Relaxed structures from a DFT study of an adlayer of atomic Cl on Al/Sc-terminated Al3Sc(111)

They can include metastable forms and reference structures, such as a clean host or a free molecule. Learned potentials proposed many of the starting structures, and made any amorphous part.

A slab (Al48ClSc16), relaxed in rev-vdW-DF2 with the first 32 atoms held:
65
Lattice="11.5808 0 0 -5.7904 10.0292 0 0 0 22.5" pbc="T T F"
Sc 0 0 6
Al 2.895 0 6
Sc 5.79 0 6
Al 8.686 0 6
Al -1.448 2.507 6
Al 1.448 2.507 6
Al 4.343 2.507 6
Al 7.238 2.507 6
Sc -2.895 5.015 6
Al 0 5.015 6
Sc 2.895 5.015 6
Al 5.79 5.015 6
Al -4.343 7.522 6
Al -1.448 7.522 6
Al 1.448 7.522 6
Al 4.343 7.522 6
Al 1.448 0.836 8.364
Al 4.343 0.836 8.364
Al 7.238 0.836 8.364
Al 10.133 0.836 8.364
Sc 0 3.343 8.364
Al 2.895 3.343 8.364
Sc 5.79 3.343 8.364
Al 8.686 3.343 8.364
Al -1.448 5.85 8.364
Al 1.448 5.85 8.364
Al 4.343 5.85 8.364
Al 7.238 5.85 8.364
Sc -2.895 8.358 8.364
Al 0 8.358 8.364
Sc 2.895 8.358 8.364
Al 5.79 8.358 8.364
Sc 2.908 1.674 10.706
Al -1.44 4.193 10.724
Sc -0.002 6.688 10.742
Sc 5.795 6.673 10.705
Al 1.438 9.18 10.724
Al 0.009 1.695 10.795
Al 5.795 1.705 10.765
Sc 8.695 1.666 10.758
Al 1.417 4.159 10.776
Al 4.377 4.158 10.761
Al 7.211 4.157 10.766
Al -2.9 6.731 10.765
Al 2.897 6.72 10.775
Al -4.338 9.191 10.786
Al -1.49 9.175 10.764
Al 4.325 9.174 10.798
Sc -2.897 5.032 13.04
Sc 2.905 5.008 13.05
Sc -0.017 10.022 13.039
Sc 11.567 0.007 13.169
Al 1.483 2.534 13.197
Al 4.373 2.525 13.242
Al 7.226 2.513 13.241
Al -1.429 2.634 13.157
Al 5.79 4.978 13.242
Al -4.324 7.534 13.237
Al 4.338 7.473 13.193
Al -2.897 10.007 13.238
Al 2.795 9.955 13.166
Al 0 4.993 13.271
Al -1.473 7.536 13.269
Al 1.469 7.535 13.269
Cl 10.139 0.798 15.084

A slab (Al48ClSc16), relaxed in rev-vdW-DF2 with the first 32 atoms held:
65
Lattice="11.5808 0 0 -5.7904 10.0292 0 0 0 22.5" pbc="T T F"
Sc 0 0 6
Al 2.895 0 6
Sc 5.79 0 6
Al 8.686 0 6
Al -1.448 2.507 6
Al 1.448 2.507 6
Al 4.343 2.507 6
Al 7.238 2.507 6
Sc -2.895 5.015 6
Al 0 5.015 6
Sc 2.895 5.015 6
Al 5.79 5.015 6
Al -4.343 7.522 6
Al -1.448 7.522 6
Al 1.448 7.522 6
Al 4.343 7.522 6
Al 1.448 0.836 8.364
Al 4.343 0.836 8.364
Al 7.238 0.836 8.364
Al 10.133 0.836 8.364
Sc 0 3.343 8.364
Al 2.895 3.343 8.364
Sc 5.79 3.343 8.364
Al 8.686 3.343 8.364
Al -1.448 5.85 8.364
Al 1.448 5.85 8.364
Al 4.343 5.85 8.364
Al 7.238 5.85 8.364
Sc -2.895 8.358 8.364
Al 0 8.358 8.364
Sc 2.895 8.358 8.364
Al 5.79 8.358 8.364
Sc 2.903 1.672 10.711
Al -1.438 4.191 10.73
Sc 0.001 6.696 10.736
Sc 5.795 6.667 10.7
Al 1.435 9.18 10.724
Al 0.01 1.683 10.777
Al 5.793 1.701 10.764
Sc 8.693 1.658 10.762
Al 1.405 4.155 10.778
Al 4.373 4.152 10.76
Al 7.208 4.152 10.771
Al -2.899 6.728 10.767
Al 2.896 6.705 10.761
Al -4.344 9.188 10.79
Al -1.497 9.175 10.763
Al 4.312 9.167 10.821
Sc -2.901 5.034 13.047
Sc 2.895 4.998 13.048
Sc -0.026 10.022 13.036
Al -1.402 2.658 13.098
Sc 11.547 0.007 13.188
Al 1.456 2.527 13.225
Al 4.362 2.519 13.245
Al 5.784 4.968 13.244
Al 4.333 7.434 13.156
Al -4.328 7.537 13.225
Al 1.479 7.549 13.247
Al -2.906 10.007 13.242
Al 2.781 9.981 13.223
Al 7.22 2.505 13.257
Al 0.001 5.021 13.272
Al -1.478 7.536 13.265
Cl 10.017 0.38 15.15

A slab (Al48ClSc16), relaxed in rev-vdW-DF2 with the first 32 atoms held:
65
Lattice="11.5808 0 0 -5.7904 10.0292 0 0 0 22.5" pbc="T T F"
Sc 0 0 6
Al 2.895 0 6
Sc 5.79 0 6
Al 8.686 0 6
Al -1.448 2.507 6
Al 1.448 2.507 6
Al 4.343 2.507 6
Al 7.238 2.507 6
Sc -2.895 5.015 6
Al 0 5.015 6
Sc 2.895 5.015 6
Al 5.79 5.015 6
Al -4.343 7.522 6
Al -1.448 7.522 6
Al 1.448 7.522 6
Al 4.343 7.522 6
Al 1.448 0.836 8.364
Al 4.343 0.836 8.364
Al 7.238 0.836 8.364
Al 10.133 0.836 8.364
Sc 0 3.343 8.364
Al 2.895 3.343 8.364
Sc 5.79 3.343 8.364
Al 8.686 3.343 8.364
Al -1.448 5.85 8.364
Al 1.448 5.85 8.364
Al 4.343 5.85 8.364
Al 7.238 5.85 8.364
Sc -2.895 8.358 8.364
Al 0 8.358 8.364
Sc 2.895 8.358 8.364
Al 5.79 8.358 8.364
Sc 8.665 1.673 10.703
Al 1.428 4.191 10.727
Sc 0 6.684 10.734
Sc 5.78 6.676 10.714
Al -1.451 9.177 10.731
Al -0.012 1.71 10.817
Sc 2.875 1.668 10.761
Al 5.777 1.708 10.768
Al -1.437 4.173 10.76
Al 4.355 4.162 10.759
Al 7.193 4.161 10.766
Al -2.901 6.735 10.779
Al 2.897 6.736 10.762
Al -4.346 9.181 10.775
Al 1.475 9.177 10.76
Al 4.33 9.192 10.793
Sc 2.897 5.038 13.034
Sc 0.014 10.024 13.047
Al 10.069 2.57 13.144
Sc 8.667 5.025 13.051
Al -2.796 9.912 13.101
Sc 0.014 0.025 13.186
Al 4.345 2.528 13.244
Al 1.452 2.635 13.223
Al -0.006 4.982 13.248
Al 5.772 4.985 13.249
Al -4.329 7.518 13.205
Al 4.325 7.53 13.246
Al 2.881 10.005 13.222
Al 7.199 2.522 13.258
Al -1.441 7.511 13.279
Al 1.478 7.546 13.251
Cl 1.147 1.125 15.137

A slab (Al48Cl4Sc16), relaxed in rev-vdW-DF2 with the first 32 atoms held:
68
Lattice="11.5808 0 0 -5.7904 10.0292 0 0 0 22.5" pbc="T T F"
Sc 0 0 6
Al 2.895 0 6
Sc 5.79 0 6
Al 8.686 0 6
Al -1.448 2.507 6
Al 1.448 2.507 6
Al 4.343 2.507 6
Al 7.238 2.507 6
Sc -2.895 5.015 6
Al 0 5.015 6
Sc 2.895 5.015 6
Al 5.79 5.015 6
Al -4.343 7.522 6
Al -1.448 7.522 6
Al 1.448 7.522 6
Al 4.343 7.522 6
Al 1.448 0.836 8.364
Al 4.343 0.836 8.364
Al 7.238 0.836 8.364
Al 10.133 0.836 8.364
Sc 0 3.343 8.364
Al 2.895 3.343 8.364
Sc 5.79 3.343 8.364
Al 8.686 3.343 8.364
Al -1.448 5.85 8.364
Al 1.448 5.85 8.364
Al 4.343 5.85 8.364
Al 7.238 5.85 8.364
Sc -2.895 8.358 8.364
Al 0 8.358 8.364
Sc 2.895 8.358 8.364
Al 5.79 8.358 8.364
Sc 2.866 1.66 10.742
Al -1.501 4.169 10.725
Al 1.472 4.198 10.688
Al 7.222 4.212 10.736
Sc 5.796 6.687 10.687
Al -4.334 9.188 10.737
Al -1.419 9.215 10.72
Al 1.432 9.199 10.725
Al 4.359 9.202 10.734
Al -0.023 1.745 10.82
Al 5.766 1.748 10.801
Sc 8.634 1.653 10.754
Al 4.332 4.189 10.771
Sc 0.002 6.669 10.822
Al -2.882 6.761 10.814
Al 2.9 6.758 10.812
Al -0.001 4.783 12.981
Sc 0.053 0.048 13.132
Sc 5.853 0.084 13.133
Al 10.01 2.541 13.141
Al 4.291 2.606 13.147
Sc 2.879 5.085 13.145
Al -4.366 7.601 13.102
Al -2.779 9.929 13.08
Al 2.995 9.893 13.09
Al 1.518 2.587 13.223
Al 7.219 2.679 13.238
Al 5.781 5.02 13.219
Sc -2.879 5.091 13.164
Al 1.447 7.637 13.247
Al 4.446 7.572 13.156
Al -1.357 7.642 13.268
Cl 1.01 1.252 15.14
Cl 6.868 1.269 15.142
Cl -1.872 6.287 15.159
Cl 1.912 6.282 15.165

A slab (Al48Cl4Sc16), relaxed in rev-vdW-DF2 with the first 32 atoms held:
68
Lattice="11.5808 0 0 -5.7904 10.0292 0 0 0 22.5" pbc="T T F"
Sc 0 0 6
Al 2.895 0 6
Sc 5.79 0 6
Al 8.686 0 6
Al -1.448 2.507 6
Al 1.448 2.507 6
Al 4.343 2.507 6
Al 7.238 2.507 6
Sc -2.895 5.015 6
Al 0 5.015 6
Sc 2.895 5.015 6
Al 5.79 5.015 6
Al -4.343 7.522 6
Al -1.448 7.522 6
Al 1.448 7.522 6
Al 4.343 7.522 6
Al 1.448 0.836 8.364
Al 4.343 0.836 8.364
Al 7.238 0.836 8.364
Al 10.133 0.836 8.364
Sc 0 3.343 8.364
Al 2.895 3.343 8.364
Sc 5.79 3.343 8.364
Al 8.686 3.343 8.364
Al -1.448 5.85 8.364
Al 1.448 5.85 8.364
Al 4.343 5.85 8.364
Al 7.238 5.85 8.364
Sc -2.895 8.358 8.364
Al 0 8.358 8.364
Sc 2.895 8.358 8.364
Al 5.79 8.358 8.364
Al 0.038 1.628 10.722
Sc 2.93 1.629 10.744
Al 5.792 1.661 10.724
Al -1.479 4.193 10.692
Al 4.326 4.181 10.737
Sc 0.025 6.667 10.742
Al 2.901 6.697 10.742
Sc 5.793 6.689 10.683
Al -4.368 9.163 10.735
Al 1.41 9.21 10.723
Sc 8.703 1.687 10.816
Al 1.394 4.118 10.828
Al 7.174 4.145 10.81
Al -2.894 6.673 10.77
Al -1.499 9.135 10.801
Al 4.275 9.167 10.814
Al -1.24 2.62 12.976
Sc 5.69 0.009 13.135
Al 4.392 2.656 13.097
Sc 2.83 5.035 13.135
Sc 8.633 4.965 13.141
Al 5.689 5.059 13.14
Al 4.306 7.458 13.122
Al 1.487 7.678 13.083
Al 1.495 2.381 13.162
Al 7.135 2.448 13.246
Al -0.103 5.033 13.226
Al -1.495 7.422 13.154
Al 7.23 7.526 13.206
Al -3.033 9.933 13.241
Sc 5.719 10.006 13.165
Al 8.542 0.027 13.268
Cl 1.298 5.245 15.145
Cl 9.966 0.238 15.164
Cl 4.156 0.262 15.153
Cl 8.126 3.516 15.153

A slab (Al48Cl4Sc16), relaxed in rev-vdW-DF2 with the first 32 atoms held:
68
Lattice="11.5808 0 0 -5.7904 10.0292 0 0 0 22.5" pbc="T T F"
Sc 0 0 6
Al 2.895 0 6
Sc 5.79 0 6
Al 8.686 0 6
Al -1.448 2.507 6
Al 1.448 2.507 6
Al 4.343 2.507 6
Al 7.238 2.507 6
Sc -2.895 5.015 6
Al 0 5.015 6
Sc 2.895 5.015 6
Al 5.79 5.015 6
Al -4.343 7.522 6
Al -1.448 7.522 6
Al 1.448 7.522 6
Al 4.343 7.522 6
Al 1.448 0.836 8.364
Al 4.343 0.836 8.364
Al 7.238 0.836 8.364
Al 10.133 0.836 8.364
Sc 0 3.343 8.364
Al 2.895 3.343 8.364
Sc 5.79 3.343 8.364
Al 8.686 3.343 8.364
Al -1.448 5.85 8.364
Al 1.448 5.85 8.364
Al 4.343 5.85 8.364
Al 7.238 5.85 8.364
Sc -2.895 8.358 8.364
Al 0 8.358 8.364
Sc 2.895 8.358 8.364
Al 5.79 8.358 8.364
Sc 2.923 1.643 10.744
Sc 8.713 1.643 10.744
Al 0.019 1.664 10.747
Al 5.81 1.664 10.747
Al -1.484 4.169 10.71
Al 4.306 4.169 10.71
Al -2.876 6.678 10.747
Sc 0.028 6.658 10.745
Al 2.914 6.678 10.747
Sc 5.818 6.658 10.744
Al -4.379 9.184 10.71
Al 1.411 9.183 10.71
Al 1.395 4.127 10.81
Al 7.185 4.127 10.81
Al -1.501 9.142 10.81
Al 4.29 9.142 10.81
Sc 5.703 0.012 13.143
Sc 11.495 0.012 13.143
Al 1.419 2.425 13.141
Al 7.21 2.425 13.141
Al -1.415 2.651 13.083
Al 4.376 2.652 13.083
Sc 2.809 5.027 13.143
Sc 8.599 5.027 13.143
Al -1.476 7.439 13.142
Al 4.315 7.439 13.141
Al -4.31 7.666 13.082
Al 1.481 7.667 13.083
Al -0.141 5.012 13.241
Al 5.65 5.012 13.24
Al -3.036 10.026 13.24
Al 2.755 10.027 13.241
Cl 4.164 0.279 15.148
Cl 9.956 0.277 15.149
Cl 1.27 5.291 15.148
Cl 7.061 5.293 15.148

A slab (Al48Cl6Sc16), relaxed in rev-vdW-DF2 with the first 32 atoms held:
70
Lattice="11.5808 0 0 -5.7904 10.0292 0 0 0 22.5" pbc="T T F"
Sc 0 0 6
Al 2.895 0 6
Sc 5.79 0 6
Al 8.686 0 6
Al -1.448 2.507 6
Al 1.448 2.507 6
Al 4.343 2.507 6
Al 7.238 2.507 6
Sc -2.895 5.015 6
Al 0 5.015 6
Sc 2.895 5.015 6
Al 5.79 5.015 6
Al -4.343 7.522 6
Al -1.448 7.522 6
Al 1.448 7.522 6
Al 4.343 7.522 6
Al 1.448 0.836 8.364
Al 4.343 0.836 8.364
Al 7.238 0.836 8.364
Al 10.133 0.836 8.364
Sc 0 3.343 8.364
Al 2.895 3.343 8.364
Sc 5.79 3.343 8.364
Al 8.686 3.343 8.364
Al -1.448 5.85 8.364
Al 1.448 5.85 8.364
Al 4.343 5.85 8.364
Al 7.238 5.85 8.364
Sc -2.895 8.358 8.364
Al 0 8.358 8.364
Sc 2.895 8.358 8.364
Al 5.79 8.358 8.364
Sc 8.695 1.628 10.715
Al -1.456 4.195 10.746
Al 1.475 4.163 10.7
Al 4.323 4.183 10.691
Sc 5.8 6.643 10.715
Al -4.351 9.21 10.745
Al -1.421 9.177 10.7
Al 1.427 9.197 10.691
Al 0.01 1.696 10.79
Sc 2.919 1.653 10.823
Al 5.792 1.721 10.78
Al 7.258 4.162 10.755
Al -2.886 6.711 10.791
Sc 0.024 6.667 10.824
Al 2.896 6.735 10.78
Al 4.363 9.176 10.755
Al 7.285 2.557 13.037
Al 4.39 7.569 13.037
Sc 5.752 0.064 13.095
Al 1.454 2.635 13.14
Al 10.097 2.555 13.061
Al -0.022 4.873 13.127
Al 5.705 4.919 13.129
Sc 2.857 5.078 13.096
Al 7.202 7.572 13.065
Al -1.443 7.652 13.136
Al -2.918 9.89 13.124
Al 2.809 9.932 13.129
Sc 11.552 0.011 13.201
Sc 8.659 5.027 13.204
Al 4.294 2.624 13.276
Al 1.397 7.638 13.278
Cl 9.921 0.889 15.02
Cl 7.032 5.916 15.021
Cl 1.661 0.605 15.058
Cl -1.229 5.585 15.066
Cl 5.046 1.373 15.166
Cl 2.148 6.386 15.167

A slab (Al48Cl6Sc16), relaxed in rev-vdW-DF2 with the first 32 atoms held:
70
Lattice="11.5808 0 0 -5.7904 10.0292 0 0 0 22.5" pbc="T T F"
Sc 0 0 6
Al 2.895 0 6
Sc 5.79 0 6
Al 8.686 0 6
Al -1.448 2.507 6
Al 1.448 2.507 6
Al 4.343 2.507 6
Al 7.238 2.507 6
Sc -2.895 5.015 6
Al 0 5.015 6
Sc 2.895 5.015 6
Al 5.79 5.015 6
Al -4.343 7.522 6
Al -1.448 7.522 6
Al 1.448 7.522 6
Al 4.343 7.522 6
Al 1.448 0.836 8.364
Al 4.343 0.836 8.364
Al 7.238 0.836 8.364
Al 10.133 0.836 8.364
Sc 0 3.343 8.364
Al 2.895 3.343 8.364
Sc 5.79 3.343 8.364
Al 8.686 3.343 8.364
Al -1.448 5.85 8.364
Al 1.448 5.85 8.364
Al 4.343 5.85 8.364
Al 7.238 5.85 8.364
Sc -2.895 8.358 8.364
Al 0 8.358 8.364
Sc 2.895 8.358 8.364
Al 5.79 8.358 8.364
Sc 5.772 6.672 10.632
Al -1.464 4.196 10.711
Al 1.451 4.165 10.717
Al 4.316 4.196 10.724
Al -1.43 9.189 10.676
Al 1.414 9.215 10.704
Sc 2.918 1.644 10.802
Al 0.025 1.68 10.759
Al 5.774 1.71 10.759
Sc 8.682 1.654 10.794
Al 7.233 4.181 10.819
Al -2.903 6.716 10.837
Sc 0.001 6.696 10.832
Al 2.876 6.728 10.769
Al -4.372 9.187 10.767
Al 4.322 9.191 10.792
Al -1.353 2.579 12.952
Al -0.001 4.872 12.997
Al 4.358 7.516 13.033
Sc 5.726 0.047 13.077
Al 7.246 2.503 13.144
Al 5.702 5.022 13.085
Sc 2.848 5.079 13.14
Al 7.152 7.522 13.062
Al -2.932 9.85 13.094
Sc 11.518 0.003 13.237
Al 1.487 2.586 13.17
Al 4.324 2.64 13.224
Al 2.78 9.969 13.243
Sc -2.901 5.032 13.283
Al -1.446 7.609 13.282
Al 1.416 7.647 13.28
Cl 1.615 0.798 15.022
Cl 4.997 1.38 15.137
Cl 9.855 0.32 15.172
Cl 7.986 3.408 15.161
Cl 1.865 6.249 15.174
Cl -1.841 6.351 15.216

A slab (Al48Cl6Sc16), relaxed in rev-vdW-DF2 with the first 32 atoms held:
70
Lattice="11.5808 0 0 -5.7904 10.0292 0 0 0 22.5" pbc="T T F"
Sc 0 0 6
Al 2.895 0 6
Sc 5.79 0 6
Al 8.686 0 6
Al -1.448 2.507 6
Al 1.448 2.507 6
Al 4.343 2.507 6
Al 7.238 2.507 6
Sc -2.895 5.015 6
Al 0 5.015 6
Sc 2.895 5.015 6
Al 5.79 5.015 6
Al -4.343 7.522 6
Al -1.448 7.522 6
Al 1.448 7.522 6
Al 4.343 7.522 6
Al 1.448 0.836 8.364
Al 4.343 0.836 8.364
Al 7.238 0.836 8.364
Al 10.133 0.836 8.364
Sc 0 3.343 8.364
Al 2.895 3.343 8.364
Sc 5.79 3.343 8.364
Al 8.686 3.343 8.364
Al -1.448 5.85 8.364
Al 1.448 5.85 8.364
Al 4.343 5.85 8.364
Al 7.238 5.85 8.364
Sc -2.895 8.358 8.364
Al 0 8.358 8.364
Sc 2.895 8.358 8.364
Al 5.79 8.358 8.364
Sc 8.71 1.63 10.716
Al 1.46 4.177 10.7
Al 4.307 4.157 10.673
Al -1.455 9.19 10.684
Al 1.405 9.192 10.697
Al 0.015 1.696 10.781
Sc 2.906 1.651 10.835
Al 5.798 1.721 10.785
Al -1.438 4.186 10.752
Al 7.272 4.158 10.76
Sc 5.76 6.623 10.768
Al -2.915 6.72 10.806
Sc -0.017 6.676 10.761
Al 2.88 6.727 10.774
Al -4.393 9.195 10.759
Al 4.336 9.189 10.771
Al -1.414 2.622 13.024
Sc 5.728 0.053 13.088
Al 7.339 2.503 13.068
Al 5.799 4.811 13.077
Sc 2.914 5.047 13.068
Al -1.467 7.644 13.144
Al 1.365 7.635 13.085
Al 4.348 7.564 13.112
Al 7.152 7.593 13.097
Al -2.946 9.884 13.119
Sc 11.504 0.042 13.226
Al 1.446 2.63 13.214
Sc -2.869 5.03 13.194
Al 0.081 4.961 13.17
Al 2.785 9.949 13.191
Al 4.314 2.59 13.261
Cl 1.567 0.886 15.045
Cl 6.997 5.747 14.996
Cl -1.258 5.865 15.047
Cl 3.588 6.436 15.084
Cl 9.797 0.361 15.157
Cl 5.014 1.336 15.175

A slab (Al48Cl6Sc16), relaxed in rev-vdW-DF2 with the first 32 atoms held:
70
Lattice="11.5808 0 0 -5.7904 10.0292 0 0 0 22.5" pbc="T T F"
Sc 0 0 6
Al 2.895 0 6
Sc 5.79 0 6
Al 8.686 0 6
Al -1.448 2.507 6
Al 1.448 2.507 6
Al 4.343 2.507 6
Al 7.238 2.507 6
Sc -2.895 5.015 6
Al 0 5.015 6
Sc 2.895 5.015 6
Al 5.79 5.015 6
Al -4.343 7.522 6
Al -1.448 7.522 6
Al 1.448 7.522 6
Al 4.343 7.522 6
Al 1.448 0.836 8.364
Al 4.343 0.836 8.364
Al 7.238 0.836 8.364
Al 10.133 0.836 8.364
Sc 0 3.343 8.364
Al 2.895 3.343 8.364
Sc 5.79 3.343 8.364
Al 8.686 3.343 8.364
Al -1.448 5.85 8.364
Al 1.448 5.85 8.364
Al 4.343 5.85 8.364
Al 7.238 5.85 8.364
Sc -2.895 8.358 8.364
Al 0 8.358 8.364
Sc 2.895 8.358 8.364
Al 5.79 8.358 8.364
Al 0.007 1.646 10.717
Sc 2.891 1.626 10.707
Al 5.77 1.642 10.737
Al 7.216 4.124 10.75
Al -1.458 4.195 10.702
Sc 5.786 6.641 10.707
Al -2.916 6.657 10.737
Al 2.902 6.661 10.717
Al -1.47 9.139 10.75
Al 1.437 9.209 10.702
Sc 8.685 1.682 10.83
Al 4.321 4.143 10.801
Al 1.427 4.18 10.79
Sc 0 6.696 10.83
Al -4.364 9.157 10.801
Al 4.322 9.194 10.79
Al -1.278 2.615 12.982
Al 1.458 2.561 13.001
Al 1.617 7.63 12.982
Al 4.353 7.575 13.001
Al 4.358 2.451 13.114
Sc 8.643 4.932 13.113
Al 5.771 4.952 13.09
Al 7.253 7.466 13.114
Sc -0.043 9.947 13.113
Al -2.914 9.966 13.09
Al 8.597 0.014 13.277
Sc 11.562 0.019 13.262
Al 7.095 2.433 13.267
Al -0.089 5.029 13.277
Sc 2.876 5.034 13.263
Al -1.591 7.447 13.267
Cl 1.74 0.436 15.106
Cl 4.636 5.451 15.106
Cl 9.887 0.26 15.209
Cl 8.056 3.53 15.164
Cl 1.202 5.274 15.209
Cl -0.629 8.544 15.164

A slab (Al48Cl8Sc16), relaxed in rev-vdW-DF2 with the first 32 atoms held:
72
Lattice="11.5808 0 0 -5.7904 10.0292 0 0 0 22.5" pbc="T T F"
Sc 0 0 6
Al 2.895 0 6
Sc 5.79 0 6
Al 8.686 0 6
Al -1.448 2.507 6
Al 1.448 2.507 6
Al 4.343 2.507 6
Al 7.238 2.507 6
Sc -2.895 5.015 6
Al 0 5.015 6
Sc 2.895 5.015 6
Al 5.79 5.015 6
Al -4.343 7.522 6
Al -1.448 7.522 6
Al 1.448 7.522 6
Al 4.343 7.522 6
Al 1.448 0.836 8.364
Al 4.343 0.836 8.364
Al 7.238 0.836 8.364
Al 10.133 0.836 8.364
Sc 0 3.343 8.364
Al 2.895 3.343 8.364
Sc 5.79 3.343 8.364
Al 8.686 3.343 8.364
Al -1.448 5.85 8.364
Al 1.448 5.85 8.364
Al 4.343 5.85 8.364
Al 7.238 5.85 8.364
Sc -2.895 8.358 8.364
Al 0 8.358 8.364
Sc 2.895 8.358 8.364
Al 5.79 8.358 8.364
Sc 2.948 1.68 10.742
Al 5.827 1.661 10.672
Al -1.478 4.184 10.674
Al 4.34 4.221 10.747
Sc 5.772 6.733 10.746
Al -4.372 9.214 10.749
Al -1.453 9.194 10.729
Al 1.446 9.196 10.717
Al 4.32 9.229 10.703
Al 0.008 1.663 10.756
Sc 8.693 1.692 10.846
Al 1.462 4.165 10.764
Al 7.242 4.177 10.778
Al -2.894 6.659 10.756
Sc -0.017 6.662 10.774
Al 2.862 6.71 10.773
Al 1.456 2.448 13.048
Al 4.498 2.589 13.028
Al -0.007 4.878 13.045
Al 5.811 5.038 13.02
Al 4.212 7.61 13.022
Sc 5.749 0.019 13.055
Al -1.488 7.517 13.075
Al -4.308 7.552 13.058
Al 1.385 7.612 13.144
Al -2.914 10.002 13.053
Al -1.332 2.555 13.161
Sc 2.891 5.028 13.158
Sc 8.685 4.984 13.218
Al 2.776 9.941 13.188
Sc 5.768 10.019 13.196
Al 7.177 2.469 13.272
Cl 2.986 3.096 14.927
Cl 4.534 6.033 14.927
Cl 1.216 5.915 14.961
Cl 10.383 1.263 15.134
Cl -2.031 6.497 15.112
Cl 6.643 8.542 15.104
Cl -1.59 10.014 15.066
Cl 7.795 3.588 15.223

A slab (Al48Cl8Sc16), relaxed in rev-vdW-DF2 with the first 32 atoms held:
72
Lattice="11.5808 0 0 -5.7904 10.0292 0 0 0 22.5" pbc="T T F"
Sc 0 0 6
Al 2.895 0 6
Sc 5.79 0 6
Al 8.686 0 6
Al -1.448 2.507 6
Al 1.448 2.507 6
Al 4.343 2.507 6
Al 7.238 2.507 6
Sc -2.895 5.015 6
Al 0 5.015 6
Sc 2.895 5.015 6
Al 5.79 5.015 6
Al -4.343 7.522 6
Al -1.448 7.522 6
Al 1.448 7.522 6
Al 4.343 7.522 6
Al 1.448 0.836 8.364
Al 4.343 0.836 8.364
Al 7.238 0.836 8.364
Al 10.133 0.836 8.364
Sc 0 3.343 8.364
Al 2.895 3.343 8.364
Sc 5.79 3.343 8.364
Al 8.686 3.343 8.364
Al -1.448 5.85 8.364
Al 1.448 5.85 8.364
Al 4.343 5.85 8.364
Al 7.238 5.85 8.364
Sc -2.895 8.358 8.364
Al 0 8.358 8.364
Sc 2.895 8.358 8.364
Al 5.79 8.358 8.364
Al 5.782 1.675 10.673
Sc 8.657 1.682 10.707
Al -1.485 4.176 10.748
Al 1.471 4.193 10.692
Al -4.369 9.232 10.676
Al -1.468 9.193 10.744
Al 1.431 9.21 10.694
Al 0.008 1.665 10.761
Al 4.316 4.202 10.769
Al 7.221 4.2 10.801
Al -2.861 6.664 10.757
Sc 0.026 6.684 10.785
Al 2.89 6.699 10.772
Sc 5.805 6.726 10.752
Al 4.318 9.208 10.779
Sc 2.904 1.681 10.869
Al 0.017 4.866 12.948
Al -4.222 7.637 12.927
Al 10.119 2.494 13.021
Al 2.792 10.022 13.045
Sc 5.753 0.024 13.055
Al 7.13 2.45 13.052
Al 5.759 5.054 13.065
Al -1.405 7.507 13.111
Al 4.308 7.546 13.075
Al -2.89 9.942 13.132
Al 1.344 2.542 13.153
Al 4.448 2.611 13.159
Sc 2.859 5.049 13.234
Al 1.464 7.642 13.208
Sc 5.769 10.022 13.214
Sc 8.677 5.016 13.276
Cl 9.073 3.062 15.029
Cl 4.236 0.029 15.11
Cl 6.773 5.452 15.071
Cl -1.589 6.38 15.107
Cl 5.008 8.461 15.106
Cl 0.88 1.419 15.155
Cl 3.631 3.508 15.154
Cl 1.91 6.459 15.175

A slab (Al48Cl8Sc16), relaxed in rev-vdW-DF2 with the first 32 atoms held:
72
Lattice="11.5808 0 0 -5.7904 10.0292 0 0 0 22.5" pbc="T T F"
Sc 0 0 6
Al 2.895 0 6
Sc 5.79 0 6
Al 8.686 0 6
Al -1.448 2.507 6
Al 1.448 2.507 6
Al 4.343 2.507 6
Al 7.238 2.507 6
Sc -2.895 5.015 6
Al 0 5.015 6
Sc 2.895 5.015 6
Al 5.79 5.015 6
Al -4.343 7.522 6
Al -1.448 7.522 6
Al 1.448 7.522 6
Al 4.343 7.522 6
Al 1.448 0.836 8.364
Al 4.343 0.836 8.364
Al 7.238 0.836 8.364
Al 10.133 0.836 8.364
Sc 0 3.343 8.364
Al 2.895 3.343 8.364
Sc 5.79 3.343 8.364
Al 8.686 3.343 8.364
Al -1.448 5.85 8.364
Al 1.448 5.85 8.364
Al 4.343 5.85 8.364
Al 7.238 5.85 8.364
Sc -2.895 8.358 8.364
Al 0 8.358 8.364
Sc 2.895 8.358 8.364
Al 5.79 8.358 8.364
Al 5.805 1.657 10.7
Al -1.496 4.179 10.72
Al 1.468 4.173 10.701
Al 4.319 4.221 10.72
Al -2.881 6.671 10.701
Al -4.367 9.235 10.72
Al 1.399 9.193 10.72
Al 4.363 9.188 10.701
Sc 8.685 1.642 10.779
Al -0.017 1.69 10.776
Sc 2.921 1.686 10.78
Al 7.214 4.184 10.776
Sc 0 6.656 10.779
Al 2.879 6.704 10.776
Sc 5.816 6.701 10.78
Al -1.472 9.199 10.775
Al 4.439 2.645 13.014
Al -0.072 4.863 13.014
Al -4.247 7.659 13.014
Al 2.824 9.878 13.014
Al 1.411 2.521 13.097
Al 7.208 2.532 13.096
Al -1.477 7.546 13.096
Al 4.306 7.535 13.097
Al 2.8 0.013 13.177
Sc 5.711 0.038 13.17
Sc 11.508 0.049 13.17
Al 10.074 2.583 13.175
Al 5.695 5.028 13.177
Sc 2.822 5.063 13.17
Sc 8.606 5.053 13.17
Al 1.389 7.597 13.175
Cl 7.324 0.972 14.996
Cl 2.809 3.202 14.999
Cl -1.364 5.99 14.997
Cl 5.704 8.216 14.998
Cl -0.839 1.524 15.161
Cl 6.948 4.984 15.162
Cl 2.055 6.537 15.161
Cl -1.737 9.999 15.162
